Relaxed structures from a DFT study of Zr on Ru's site at the basal ⟨a⟩ edge dislocation in Ru (P63/mmc)

They can include metastable forms and reference structures, such as a clean host or a free molecule. Learned potentials proposed many of the starting structures, and made any amorphous part.

The defect in the dipole's cell (Ru743Zr), relaxed in PBEsol with the first 500 atoms held:
744
Lattice="41.8698 0 0 0.0729 25.5336 2.3305 0 0 9.3219" pbc="T T T"
Ru 9.901 5.577 0.554
Ru 15.733 1.311 0.733
Ru 7.262 1.406 0.698
Ru 10.095 1.443 0.69
Ru 12.938 1.419 0.696
Ru 16.022 5.474 0.738
Ru 13.245 5.621 0.669
Ru 26.88 0.746 0.822
Ru 29.653 0.678 0.839
Ru 24.102 0.865 0.804
Ru 21.319 1.009 0.784
Ru 18.534 1.159 0.763
Ru 26.981 4.971 0.786
Ru 24.264 5.072 0.781
Ru 21.541 5.201 0.775
Ru 18.815 5.339 0.767
Ru 8.628 3.496 1.405
Ru 11.547 3.532 1.365
Ru 31.076 15.544 1.428
Ru 28.512 15.559 1.446
Ru 20.036 3.173 1.536
Ru 17.249 3.324 1.504
Ru 14.428 3.473 1.461
Ru 25.691 7.139 1.548
Ru 28.376 7.061 1.546
Ru 28.44 11.312 1.517
Ru 25.809 11.398 1.529
Ru 23.187 11.537 1.545
Ru 25.926 15.669 1.498
Ru 23.345 15.846 1.531
Ru 28.304 2.821 1.577
Ru 25.554 2.906 1.566
Ru 22.799 3.031 1.552
Ru 23.013 7.254 1.551
Ru 20.35 7.39 1.56
Ru 17.712 7.539 1.58
Ru 15.136 7.723 1.636
Ru 20.576 11.691 1.563
Ru 17.971 11.848 1.583
Ru 15.368 11.998 1.605
Ru 7.533 12.089 1.621
Ru 10.146 12.115 1.636
Ru 12.755 12.094 1.623
Ru 20.738 16.004 1.55
Ru 18.112 16.15 1.561
Ru 4.835 16.262 1.568
Ru 7.493 16.35 1.574
Ru 15.468 16.273 1.569
Ru 10.153 16.38 1.577
Ru 12.812 16.356 1.575
Ru 12.62 7.874 1.74
Ru 10.159 7.818 1.769
Ru 11.422 5.6 2.842
Ru 8.68 5.588 2.918
Ru 28.592 17.646 2.932
Ru 31.086 17.719 2.886
Ru 33.555 17.657 2.933
Ru 8.665 1.425 3.028
Ru 11.523 1.447 3.008
Ru 14.332 1.374 3.049
Ru 28.467 13.443 3.032
Ru 26.085 17.808 3.018
Ru 36.075 17.835 3.034
Ru 25.491 0.802 3.143
Ru 22.711 0.936 3.125
Ru 19.927 1.083 3.104
Ru 17.135 1.235 3.081
Ru 28.34 4.937 3.118
Ru 25.622 5.018 3.114
Ru 22.904 5.135 3.109
Ru 20.179 5.269 3.102
Ru 17.424 5.408 3.087
Ru 14.637 5.551 3.055
Ru 28.409 9.181 3.082
Ru 25.753 9.265 3.088
Ru 23.11 9.389 3.096
Ru 20.483 9.535 3.108
Ru 17.877 9.694 3.126
Ru 25.853 13.541 3.052
Ru 23.251 13.691 3.074
Ru 20.646 13.848 3.094
Ru 18.035 14.002 3.112
Ru 15.413 14.139 3.127
Ru 7.516 14.218 3.138
Ru 12.781 14.225 3.141
Ru 10.149 14.255 3.145
Ru 23.505 17.998 3.076
Ru 38.666 18.003 3.083
Ru 20.871 18.149 3.099
Ru 41.309 18.143 3.099
Ru 2.106 18.274 3.105
Ru 18.208 18.285 3.106
Ru 4.784 18.389 3.108
Ru 15.529 18.399 3.109
Ru 7.47 18.469 3.11
Ru 10.157 18.503 3.111
Ru 12.845 18.476 3.11
Ru 23.964 22.217 3.147
Ru 21.185 22.365 3.122
Ru 1.918 22.499 3.104
Ru 18.419 22.509 3.104
Ru 4.67 22.621 3.091
Ru 15.664 22.633 3.09
Ru 7.418 22.709 3.08
Ru 10.166 22.745 3.076
Ru 12.916 22.717 3.08
Ru 28.269 0.706 3.165
Ru 15.295 9.866 3.158
Ru 7.577 9.971 3.202
Ru 10.145 9.992 3.228
Ru 12.716 9.982 3.209
Ru 26.804 22.048 3.212
Ru 35.439 22.073 3.187
Ru 29.651 22.044 3.258
Ru 32.563 22.01 3.283
Ru 10.095 3.496 3.707
Ru 12.965 3.523 3.729
Ru 15.847 3.402 3.819
Ru 7.219 3.535 3.766
Ru 29.798 15.538 3.765
Ru 32.359 15.541 3.765
Ru 27.219 15.601 3.803
Ru 24.638 15.758 3.849
Ru 6.004 24.78 3.836
Ru 14.339 24.794 3.835
Ru 8.776 24.852 3.818
Ru 11.563 24.857 3.816
Ru 26.929 2.857 3.902
Ru 24.178 2.965 3.89
Ru 21.42 3.101 3.875
Ru 18.645 3.248 3.851
Ru 27.032 7.095 3.877
Ru 24.351 7.192 3.88
Ru 21.679 7.32 3.885
Ru 19.028 7.463 3.896
Ru 16.419 7.627 3.931
Ru 27.124 11.348 3.852
Ru 24.496 11.463 3.868
Ru 21.881 11.614 3.884
Ru 19.273 11.769 3.903
Ru 16.671 11.926 3.925
Ru 14.065 12.057 3.946
Ru 22.046 15.927 3.871
Ru 19.427 16.079 3.886
Ru 3.511 16.205 3.895
Ru 16.792 16.215 3.895
Ru 6.163 16.311 3.901
Ru 14.141 16.321 3.902
Ru 8.823 16.374 3.906
Ru 11.482 16.376 3.906
Ru 25.163 20.055 3.914
Ru 37.018 20.067 3.911
Ru 22.414 20.2 3.89
Ru 39.795 20.197 3.889
Ru 0.649 20.329 3.881
Ru 19.677 20.339 3.882
Ru 3.369 20.455 3.876
Ru 16.955 20.466 3.876
Ru 6.086 20.557 3.871
Ru 8.803 20.618 3.868
Ru 11.521 20.618 3.868
Ru 14.239 20.567 3.871
Ru 25.485 24.225 3.919
Ru 22.684 24.381 3.895
Ru 19.899 24.53 3.872
Ru 17.116 24.674 3.852
Ru 13.884 7.835 4.021
Ru 8.841 12.116 3.961
Ru 11.449 12.112 3.962
Ru 34.244 19.921 3.964
Ru 28.156 19.956 4.011
Ru 28.278 24.123 3.964
Ru 31.118 24.094 3.968
Ru 8.9 7.882 4.086
Ru 11.399 7.853 4.086
Ru 30.942 19.965 4.109
Ru 10.269 5.571 5.209
Ru 29.826 17.681 5.232
Ru 32.326 17.655 5.23
Ru 13.051 5.58 5.301
Ru 27.34 17.704 5.299
Ru 34.816 17.721 5.333
Ru 21.319 1.009 5.445
Ru 18.533 1.158 5.423
Ru 15.732 1.314 5.398
Ru 7.263 1.408 5.362
Ru 10.099 1.441 5.35
Ru 12.938 1.415 5.354
Ru 26.981 4.971 5.446
Ru 24.264 5.072 5.442
Ru 21.542 5.2 5.436
Ru 18.805 5.34 5.428
Ru 16.055 5.485 5.403
Ru 27.08 9.217 5.416
Ru 24.429 9.324 5.422
Ru 21.794 9.461 5.431
Ru 19.177 9.613 5.447
Ru 29.773 13.424 5.356
Ru 27.157 13.481 5.372
Ru 24.552 13.614 5.393
Ru 21.949 13.77 5.415
Ru 19.341 13.926 5.434
Ru 24.804 17.913 5.388
Ru 37.364 17.922 5.394
Ru 22.193 18.076 5.422
Ru 39.986 18.074 5.423
Ru 0.77 18.21 5.434
Ru 19.542 18.219 5.433
Ru 3.444 18.335 5.437
Ru 16.87 18.346 5.438
Ru 6.126 18.435 5.439
Ru 14.188 18.442 5.44
Ru 8.813 18.493 5.441
Ru 11.502 18.498 5.441
Ru 0.54 22.431 5.442
Ru 19.799 22.439 5.442
Ru 3.295 22.563 5.428
Ru 17.041 22.574 5.428
Ru 6.044 22.671 5.416
Ru 8.793 22.734 5.408
Ru 11.54 22.739 5.406
Ru 14.29 22.681 5.415
Ru 26.879 0.745 5.482
Ru 29.655 0.68 5.501
Ru 24.102 0.865 5.465
Ru 16.585 9.782 5.469
Ru 14.003 9.938 5.516
Ru 16.725 14.076 5.45
Ru 6.198 14.183 5.463
Ru 8.833 14.246 5.474
Ru 14.098 14.19 5.466
Ru 11.465 14.251 5.474
Ru 25.371 22.137 5.498
Ru 36.843 22.145 5.501
Ru 22.573 22.291 5.466
Ru 8.864 9.995 5.552
Ru 11.425 9.997 5.553
Ru 28.251 22.013 5.587
Ru 31.119 22.04 5.611
Ru 33.997 21.997 5.553
Ru 8.654 3.524 6.037
Ru 11.563 3.492 6.06
Ru 14.411 3.491 6.104
Ru 31.078 15.544 6.089
Ru 28.507 15.555 6.109
Ru 10.173 24.868 6.145
Ru 28.303 2.821 6.237
Ru 25.555 2.905 6.227
Ru 22.8 3.03 6.213
Ru 20.034 3.174 6.195
Ru 17.253 3.323 6.17
Ru 25.691 7.139 6.209
Ru 28.375 7.061 6.207
Ru 23.013 7.254 6.212
Ru 20.35 7.39 6.219
Ru 17.717 7.541 6.242
Ru 28.44 11.312 6.177
Ru 25.809 11.4 6.19
Ru 23.187 11.538 6.206
Ru 20.576 11.691 6.224
Ru 17.971 11.849 6.244
Ru 25.928 15.674 6.16
Ru 23.345 15.846 6.192
Ru 20.739 16.005 6.21
Ru 18.112 16.15 6.222
Ru 4.835 16.262 6.229
Ru 7.493 16.349 6.235
Ru 15.468 16.273 6.23
Ru 10.152 16.38 6.238
Ru 12.812 16.356 6.235
Ru 23.795 20.131 6.23
Ru 38.414 20.13 6.224
Ru 21.04 20.27 6.215
Ru 41.158 20.264 6.215
Ru 2.01 20.394 6.209
Ru 18.316 20.404 6.209
Ru 4.727 20.509 6.204
Ru 15.597 20.52 6.204
Ru 7.445 20.594 6.2
Ru 10.162 20.626 6.198
Ru 12.879 20.6 6.2
Ru 24.083 24.305 6.236
Ru 21.291 24.456 6.213
Ru 18.507 24.604 6.193
Ru 4.617 24.726 6.174
Ru 15.727 24.736 6.174
Ru 7.388 24.823 6.159
Ru 12.949 24.831 6.153
Ru 15.139 7.734 6.302
Ru 15.369 11.998 6.266
Ru 7.533 12.088 6.28
Ru 10.145 12.115 6.297
Ru 12.755 12.094 6.286
Ru 26.579 19.988 6.261
Ru 35.618 19.996 6.271
Ru 29.694 24.09 6.309
Ru 32.552 24.109 6.29
Ru 26.886 24.164 6.268
Ru 10.139 7.82 6.431
Ru 12.633 7.89 6.387
Ru 32.526 19.946 6.404
Ru 29.79 19.934 6.478
Ru 8.727 5.606 7.514
Ru 31.066 17.72 7.548
Ru 11.46 5.591 7.553
Ru 33.562 17.645 7.607
Ru 28.604 17.662 7.579
Ru 17.135 1.237 7.741
Ru 8.673 1.441 7.674
Ru 11.529 1.432 7.689
Ru 14.325 1.382 7.705
Ru 14.614 5.551 7.693
Ru 28.409 9.181 7.743
Ru 25.753 9.266 7.749
Ru 28.466 13.443 7.695
Ru 25.854 13.541 7.713
Ru 23.251 13.691 7.735
Ru 26.087 17.817 7.684
Ru 36.074 17.832 7.694
Ru 23.509 18.001 7.739
Ru 38.669 18.001 7.742
Ru 7.418 22.709 7.742
Ru 10.167 22.744 7.737
Ru 12.915 22.716 7.74
Ru 28.265 0.705 7.822
Ru 25.493 0.8 7.807
Ru 22.712 0.935 7.785
Ru 19.926 1.083 7.765
Ru 28.34 4.937 7.779
Ru 25.622 5.018 7.775
Ru 22.904 5.135 7.77
Ru 20.178 5.269 7.763
Ru 17.427 5.41 7.752
Ru 23.109 9.389 7.757
Ru 20.483 9.535 7.768
Ru 17.878 9.694 7.788
Ru 15.296 9.871 7.82
Ru 20.646 13.849 7.755
Ru 18.035 14.002 7.772
Ru 15.413 14.14 7.789
Ru 7.516 14.219 7.8
Ru 12.781 14.225 7.801
Ru 10.149 14.255 7.806
Ru 20.871 18.149 7.758
Ru 41.309 18.143 7.761
Ru 2.105 18.275 7.767
Ru 18.207 18.285 7.767
Ru 4.785 18.389 7.769
Ru 15.53 18.399 7.77
Ru 7.469 18.47 7.771
Ru 10.158 18.503 7.772
Ru 12.845 18.476 7.771
Ru 23.968 22.215 7.813
Ru 21.182 22.366 7.782
Ru 1.919 22.499 7.765
Ru 18.419 22.508 7.765
Ru 4.671 22.622 7.751
Ru 15.664 22.633 7.752
Ru 7.572 9.978 7.861
Ru 10.147 9.992 7.889
Ru 12.711 9.979 7.872
Ru 32.588 22.04 7.914
Ru 26.789 22.065 7.855
Ru 35.429 22.061 7.863
Ru 29.669 22.006 7.952
Ru 7.233 3.523 8.403
Ru 10.09 3.501 8.373
Ru 12.978 3.547 8.415
Ru 29.799 15.545 8.422
Ru 32.359 15.534 8.429
Ru 21.419 3.101 8.536
Ru 18.647 3.249 8.515
Ru 15.836 3.402 8.469
Ru 27.032 7.094 8.539
Ru 24.351 7.193 8.541
Ru 21.679 7.32 8.545
Ru 27.124 11.346 8.514
Ru 24.496 11.464 8.529
Ru 21.881 11.613 8.545
Ru 27.218 15.601 8.463
Ru 24.641 15.761 8.508
Ru 22.045 15.927 8.533
Ru 19.428 16.078 8.547
Ru 39.789 20.197 8.549
Ru 0.649 20.33 8.542
Ru 19.678 20.338 8.543
Ru 3.37 20.455 8.537
Ru 16.956 20.466 8.537
Ru 6.086 20.557 8.532
Ru 8.803 20.615 8.529
Ru 11.521 20.622 8.529
Ru 14.238 20.566 8.532
Ru 19.899 24.531 8.533
Ru 17.116 24.675 8.513
Ru 6.003 24.781 8.498
Ru 8.778 24.85 8.479
Ru 14.338 24.793 8.495
Ru 11.565 24.858 8.479
Ru 26.929 2.857 8.563
Ru 24.178 2.964 8.551
Ru 19.03 7.463 8.559
Ru 16.42 7.631 8.595
Ru 19.273 11.769 8.564
Ru 16.671 11.928 8.587
Ru 8.841 12.112 8.62
Ru 11.449 12.118 8.625
Ru 14.064 12.053 8.607
Ru 3.511 16.204 8.556
Ru 16.792 16.216 8.557
Ru 6.163 16.312 8.562
Ru 14.141 16.32 8.564
Ru 8.823 16.373 8.567
Ru 11.483 16.377 8.567
Ru 27.972 19.916 8.646
Ru 34.109 19.956 8.64
Ru 25.195 20.064 8.578
Ru 37.046 20.061 8.569
Ru 22.405 20.2 8.551
Ru 28.279 24.119 8.621
Ru 31.122 24.092 8.628
Ru 25.484 24.228 8.584
Ru 22.684 24.38 8.554
Ru 13.888 7.837 8.66
Ru 8.905 7.877 8.739
Ru 11.405 7.865 8.753
Ru 31.312 19.96 8.766
Ru 29.821 17.669 9.887
Ru 32.321 17.66 9.899
Ru 29.773 13.418 10.015
Ru 27.158 13.485 10.033
Ru 27.336 17.702 9.981
Ru 34.813 17.72 9.978
Ru 24.803 17.91 10.046
Ru 27.08 9.218 10.076
Ru 24.429 9.323 10.083
Ru 21.794 9.461 10.093
Ru 19.177 9.613 10.107
Ru 16.581 9.779 10.133
Ru 24.551 13.611 10.053
Ru 21.949 13.771 10.076
Ru 19.341 13.926 10.095
Ru 16.725 14.075 10.112
Ru 6.198 14.181 10.124
Ru 8.833 14.248 10.134
Ru 11.465 14.249 10.136
Ru 14.098 14.192 10.126
Ru 37.364 17.924 10.055
Ru 22.192 18.076 10.081
Ru 39.985 18.074 10.086
Ru 0.77 18.21 10.094
Ru 19.542 18.219 10.095
Ru 3.444 18.335 10.098
Ru 16.87 18.346 10.099
Ru 6.126 18.434 10.101
Ru 14.188 18.444 10.101
Ru 8.813 18.495 10.102
Ru 11.502 18.497 10.102
Ru 22.571 22.291 10.124
Ru 0.54 22.431 10.102
Ru 19.8 22.439 10.104
Ru 3.295 22.563 10.089
Ru 17.041 22.575 10.089
Ru 6.044 22.671 10.077
Ru 8.793 22.735 10.068
Ru 11.541 22.739 10.069
Ru 14.289 22.68 10.076
Ru 14.004 9.938 10.177
Ru 8.863 10.001 10.21
Ru 11.424 9.991 10.218
Ru 28.238 21.991 10.223
Ru 33.982 22.011 10.238
Ru 25.381 22.137 10.17
Ru 36.852 22.145 10.153
Ru 31.124 22.035 10.268
Ru 4.617 24.724 10.837
Ru 15.725 24.739 10.833
Ru 7.392 24.823 10.816
Ru 12.953 24.833 10.817
Ru 10.167 24.869 10.807
Ru 26.602 19.988 10.945
Ru 35.639 19.993 10.914
Ru 23.791 20.129 10.887
Ru 38.411 20.131 10.888
Ru 21.041 20.27 10.877
Ru 41.159 20.264 10.876
Ru 2.01 20.394 10.87
Ru 18.316 20.404 10.87
Ru 4.728 20.509 10.865
Ru 15.597 20.52 10.865
Ru 7.445 20.593 10.861
Ru 10.162 20.626 10.859
Ru 12.88 20.6 10.861
Ru 26.892 24.157 10.934
Ru 24.082 24.303 10.898
Ru 21.292 24.456 10.874
Ru 18.506 24.604 10.854
Ru 29.687 24.105 10.951
Ru 32.544 24.093 10.967
Ru 29.75 19.946 11.086
Ru 32.478 19.928 11.131
Ru 4.474 1.297 0.74
Ru 4.18 5.47 0.749
Ru 7.106 5.578 0.681
Ru 32.438 0.683 0.839
Ru 35.211 0.747 0.82
Ru 37.987 0.86 0.807
Ru 40.77 1 0.788
Ru 1.681 1.146 0.763
Ru 29.696 4.914 0.788
Ru 32.411 4.918 0.788
Ru 35.125 4.973 0.784
Ru 37.842 5.064 0.788
Ru 40.578 5.19 0.782
Ru 1.439 5.332 0.766
Ru 0.2 3.163 1.537
Ru 2.968 3.31 1.514
Ru 5.792 3.47 1.456
Ru 31.059 7.032 1.545
Ru 33.74 7.064 1.546
Ru 31.07 11.281 1.512
Ru 33.703 11.316 1.518
Ru 36.334 11.411 1.531
Ru 38.962 11.548 1.547
Ru 33.649 15.556 1.456
Ru 36.23 15.687 1.505
Ru 38.817 15.855 1.535
Ru 31.048 2.79 1.581
Ru 33.797 2.823 1.576
Ru 36.54 2.902 1.567
Ru 39.3 3.028 1.555
Ru 36.426 7.142 1.553
Ru 39.115 7.256 1.551
Ru 41.791 7.387 1.561
Ru 2.564 7.53 1.576
Ru 5.154 7.699 1.622
Ru 41.582 11.693 1.56
Ru 2.319 11.839 1.581
Ru 4.922 11.985 1.602
Ru 41.43 16.001 1.55
Ru 2.191 16.14 1.561
Ru 7.665 7.888 1.708
Ru 5.604 5.536 3.047
Ru 31.076 13.421 3.021
Ru 33.687 13.448 3.037
Ru 36.596 0.797 3.143
Ru 39.379 0.931 3.124
Ru 0.293 1.071 3.104
Ru 3.075 1.221 3.083
Ru 5.878 1.365 3.051
Ru 31.054 4.908 3.118
Ru 33.772 4.938 3.117
Ru 36.484 5.01 3.115
Ru 39.209 5.138 3.122
Ru 0.072 5.256 3.103
Ru 2.808 5.4 3.094
Ru 31.066 9.157 3.078
Ru 33.726 9.187 3.082
Ru 36.38 9.281 3.088
Ru 39.031 9.388 3.107
Ru 41.667 9.544 3.107
Ru 2.407 9.684 3.122
Ru 36.298 13.556 3.052
Ru 38.905 13.696 3.079
Ru 41.517 13.852 3.094
Ru 2.261 13.993 3.111
Ru 4.884 14.129 3.126
Ru 38.25 22.215 3.148
Ru 41.03 22.36 3.12
Ru 31.043 0.667 3.172
Ru 33.827 0.707 3.159
Ru 4.994 9.851 3.15
Ru 4.377 3.385 3.818
Ru 37.752 7.195 3.836
Ru 40.474 7.321 3.84
Ru 29.756 11.286 3.844
Ru 32.387 11.29 3.844
Ru 34.941 15.612 3.812
Ru 29.677 2.796 3.911
Ru 32.423 2.798 3.91
Ru 35.169 2.856 3.902
Ru 37.926 2.947 3.877
Ru 40.678 3.08 3.863
Ru 1.581 3.235 3.858
Ru 29.717 7.038 3.876
Ru 32.4 7.041 3.876
Ru 35.092 7.098 3.877
Ru 1.239 7.457 3.893
Ru 3.865 7.609 3.921
Ru 35.02 11.356 3.855
Ru 37.654 11.491 3.857
Ru 40.272 11.633 3.873
Ru 1.015 11.768 3.901
Ru 3.62 11.915 3.923
Ru 6.226 12.044 3.942
Ru 37.52 15.776 3.852
Ru 40.12 15.931 3.873
Ru 0.874 16.075 3.887
Ru 36.745 24.233 3.92
Ru 39.541 24.375 3.893
Ru 0.452 24.521 3.874
Ru 3.23 24.661 3.855
Ru 6.41 7.81 3.983
Ru 33.952 24.123 3.957
Ru 40.77 1.004 5.446
Ru 1.685 1.144 5.425
Ru 4.474 1.294 5.398
Ru 29.697 4.918 5.45
Ru 32.407 4.915 5.448
Ru 35.122 4.964 5.447
Ru 37.817 5.019 5.428
Ru 40.609 5.148 5.422
Ru 1.437 5.326 5.429
Ru 4.213 5.464 5.407
Ru 6.977 5.612 5.357
Ru 29.737 9.161 5.411
Ru 32.39 9.162 5.41
Ru 35.049 9.23 5.415
Ru 37.683 9.386 5.407
Ru 40.374 9.522 5.414
Ru 1.111 9.614 5.444
Ru 32.379 13.42 5.356
Ru 34.993 13.496 5.375
Ru 37.603 13.623 5.396
Ru 40.211 13.776 5.417
Ru 0.954 13.924 5.433
Ru 3.571 14.063 5.449
Ru 32.44 0.68 5.499
Ru 35.207 0.745 5.481
Ru 37.987 0.864 5.464
Ru 3.71 9.764 5.465
Ru 6.282 9.925 5.505
Ru 39.644 22.289 5.461
Ru 5.782 3.458 6.131
Ru 33.644 15.563 6.115
Ru 31.05 2.79 6.241
Ru 33.792 2.82 6.239
Ru 36.534 2.89 6.236
Ru 39.3 3.038 6.215
Ru 0.207 3.151 6.208
Ru 2.977 3.31 6.171
Ru 31.062 7.032 6.207
Ru 33.738 7.064 6.203
Ru 36.379 7.138 6.215
Zr 39.114 7.253 6.214
Ru 41.837 7.388 6.226
Ru 2.57 7.527 6.23
Ru 31.07 11.281 6.172
Ru 33.699 11.319 6.18
Ru 36.328 11.425 6.199
Ru 38.962 11.533 6.207
Ru 41.586 11.706 6.229
Ru 2.322 11.841 6.242
Ru 36.23 15.686 6.167
Ru 38.817 15.843 6.194
Ru 41.43 16.003 6.213
Ru 2.191 16.14 6.222
Ru 38.147 24.303 6.235
Ru 40.93 24.448 6.214
Ru 1.842 24.59 6.195
Ru 5.151 7.697 6.281
Ru 4.922 11.985 6.263
Ru 35.339 24.162 6.268
Ru 7.673 7.876 6.384
Ru 3.076 1.221 7.745
Ru 5.873 1.362 7.714
Ru 5.581 5.54 7.725
Ru 31.067 9.157 7.74
Ru 33.725 9.185 7.744
Ru 36.393 9.267 7.746
Ru 31.075 13.421 7.682
Ru 33.687 13.447 7.697
Ru 36.3 13.549 7.716
Ru 38.905 13.699 7.738
Ru 31.049 0.666 7.833
Ru 33.823 0.708 7.825
Ru 36.598 0.804 7.803
Ru 39.379 0.934 7.788
Ru 0.29 1.074 7.766
Ru 31.056 4.909 7.779
Ru 33.77 4.939 7.779
Ru 36.498 5.024 7.772
Ru 39.212 5.083 7.809
Ru 0.055 5.269 7.762
Ru 2.813 5.4 7.753
Ru 39.029 9.451 7.79
Ru 41.656 9.527 7.764
Ru 2.407 9.685 7.783
Ru 4.993 9.848 7.811
Ru 41.514 13.844 7.757
Ru 2.26 13.993 7.772
Ru 4.884 14.128 7.787
Ru 38.256 22.218 7.805
Ru 41.027 22.358 7.782
Ru 40.697 3.082 8.542
Ru 1.579 3.24 8.516
Ru 4.37 3.386 8.487
Ru 29.717 7.039 8.538
Ru 32.401 7.04 8.539
Ru 35.09 7.099 8.541
Ru 29.756 11.288 8.504
Ru 32.386 11.287 8.505
Ru 35.021 11.352 8.515
Ru 37.642 11.489 8.535
Ru 40.281 11.633 8.548
Ru 34.939 15.611 8.472
Ru 37.52 15.772 8.514
Ru 40.121 15.931 8.534
Ru 0.873 16.072 8.548
Ru 0.451 24.519 8.535
Ru 3.232 24.661 8.516
Ru 29.677 2.797 8.571
Ru 32.422 2.799 8.572
Ru 35.172 2.86 8.563
Ru 37.907 2.949 8.555
Ru 37.743 7.193 8.582
Ru 40.484 7.323 8.588
Ru 1.242 7.458 8.555
Ru 3.865 7.607 8.585
Ru 1.015 11.763 8.562
Ru 3.62 11.913 8.582
Ru 6.225 12.048 8.604
Ru 33.953 24.125 8.622
Ru 36.745 24.229 8.579
Ru 39.542 24.387 8.555
Ru 6.413 7.811 8.659
Ru 32.38 13.423 10.019
Ru 34.996 13.489 10.036
Ru 29.737 9.16 10.072
Ru 32.394 9.163 10.072
Ru 35.052 9.223 10.074
Ru 37.707 9.338 10.088
Ru 40.353 9.473 10.097
Ru 1.108 9.609 10.102
Ru 3.705 9.764 10.125
Ru 37.603 13.628 10.06
Ru 40.21 13.778 10.081
Ru 0.953 13.921 10.095
Ru 3.571 14.063 10.11
Ru 39.642 22.288 10.123
Ru 6.285 9.924 10.167
Ru 35.344 24.166 10.926
Ru 38.144 24.304 10.896
Ru 40.933 24.448 10.874
Ru 1.842 24.592 10.855
